Relaxed surfaces of SrNiGe (Pnma)

Miller indices refer to the conventional cell with roughly a = 5.7 Å, b = 4.2 Å, c = 11.4 Å. A slab's termination, or an adsorbate's site, needn't be the most stable one. Unless it was free, the lattice is the bulk crystal's, which may come from another functional.

A (001) slab (4 Ge, 4 Ni and 4 Sr atoms), relaxed in r2SCAN:
12
Lattice="4.1416 0 0 0 5.7202 0 0 0 24.4021" pbc="T T F"
Sr 1.035 3.561 7.78
Ge 3.106 0.853 7.935
Ni 1.035 0.592 8.881
Ni 3.106 5.098 9.759
Ge 1.035 4.927 10.777
Sr 3.106 2.13 11.016
Sr 3.106 4.99 13.386
Ge 1.035 2.067 13.625
Ni 3.106 2.238 14.643
Ni 1.035 3.452 15.521
Ge 3.106 3.714 16.467
Sr 1.035 0.701 16.622

A (001) slab with H added as an adsorbate (8 Ge, 1 H, 8 Ni and 8 Sr atoms), relaxed in r2SCAN with the first 12 atoms held:
25
Lattice="4.1416 5.7202 0 -4.1416 5.7202 0 0 0 24.4021" pbc="T T F"
Sr 1.035 3.561 6.53
Sr 1.035 9.281 6.53
Ge -1.035 6.574 6.685
Ge 3.106 6.574 6.685
Ni -3.106 6.312 7.631
Ni 1.035 6.312 7.631
Ni -1.035 5.098 8.509
Ni 3.106 5.098 8.509
Ge -3.106 4.927 9.527
Ge 1.035 4.927 9.527
Sr -1.035 2.13 9.766
Sr -1.035 7.85 9.766
Sr -1.065 5.001 12.145
Sr 3.136 5.001 12.144
Ge 1.035 2.113 12.385
Ge 1.035 7.754 12.385
Ni -1.041 2.24 13.378
Ni -1.031 7.959 13.378
H -3.106 5.02 13.534
Ni 1.035 9.343 14.207
Ni 1.035 3.443 14.3
Ge -1.034 3.637 15.243
Ge -1.038 9.357 15.243
Sr 1.037 6.43 15.342
Sr -3.109 6.441 15.429

A (001) slab with H added as an adsorbate (8 Ge, 1 H, 8 Ni and 8 Sr atoms), relaxed in r2SCAN with the first 12 atoms held:
25
Lattice="4.1416 5.7202 0 -4.1416 5.7202 0 0 0 24.4021" pbc="T T F"
Sr 1.035 3.561 6.53
Sr 1.035 9.281 6.53
Ge -1.035 6.574 6.685
Ge 3.106 6.574 6.685
Ni -3.106 6.312 7.631
Ni 1.035 6.312 7.631
Ni -1.035 5.098 8.509
Ni 3.106 5.098 8.509
Ge -3.106 4.927 9.527
Ge 1.035 4.927 9.527
Sr -1.035 2.13 9.766
Sr -1.035 7.85 9.766
Sr -1.035 5.012 12.138
Sr 3.107 4.985 12.169
Ge 1.028 2.02 12.385
Ge 1.043 7.74 12.385
Ni -1.035 7.991 13.309
Ni -1.035 2.256 13.381
Ni 1.024 3.425 14.255
Ni 1.047 9.145 14.255
Ge -1.035 3.683 15.252
Ge -1.035 9.365 15.271
Sr -3.049 6.467 15.443
Sr 0.979 6.468 15.443
H -1.035 8.089 16.408

A (001) slab with H added as an adsorbate (8 Ge, 1 H, 8 Ni and 8 Sr atoms), relaxed in r2SCAN with the first 12 atoms held:
25
Lattice="4.1416 5.7202 0 -4.1416 5.7202 0 0 0 24.4021" pbc="T T F"
Sr 1.035 3.561 6.53
Sr 1.035 9.281 6.53
Ge -1.035 6.574 6.685
Ge 3.106 6.574 6.685
Ni -3.106 6.312 7.631
Ni 1.035 6.312 7.631
Ni -1.035 5.098 8.509
Ni 3.106 5.098 8.509
Ge -3.106 4.927 9.527
Ge 1.035 4.927 9.527
Sr -1.035 2.13 9.766
Sr -1.035 7.85 9.766
Sr 3.106 5.054 12.111
Sr -1.035 5.005 12.177
Ge 1.042 2.043 12.399
Ge 1.028 7.763 12.399
Ni -1.035 2.235 13.322
Ni -1.035 8.063 13.328
Ni 1.031 3.423 14.281
Ni 1.04 9.144 14.281
Ge -1.035 9.6 15.095
Ge -1.035 3.528 15.241
Sr -2.979 6.439 15.629
Sr 0.908 6.439 15.629
H -1.035 6.537 16.875

A (001) slab with CO added as an adsorbate (1 C, 8 Ge, 8 Ni, 1 O and 8 Sr atoms), relaxed in r2SCAN with the first 12 atoms held:
26
Lattice="4.1416 5.7202 0 -4.1416 5.7202 0 0 0 24.4021" pbc="T T F"
Sr 1.035 3.561 6.53
Sr 1.035 9.281 6.53
Ge -1.035 6.574 6.685
Ge 3.106 6.574 6.685
Ni -3.106 6.312 7.631
Ni 1.035 6.312 7.631
Ni -1.035 5.098 8.509
Ni 3.106 5.098 8.509
Ge -3.106 4.927 9.527
Ge 1.035 4.927 9.527
Sr -1.035 2.13 9.766
Sr -1.035 7.85 9.766
Sr -1.029 5.004 12.137
Sr 3.109 5.006 12.134
Ge 1.032 2.048 12.377
Ge 1.033 7.767 12.385
Ni -1.039 2.254 13.358
Ni -1.04 7.984 13.363
Ni 1.03 3.408 14.281
Ni 1.028 9.12 14.29
Ge -1.041 3.723 15.175
Ge -1.044 9.503 15.176
Sr -3.087 6.406 15.455
Sr 1.067 6.372 15.493
C 2.999 5.842 17.31
O 4.013 5.878 17.882
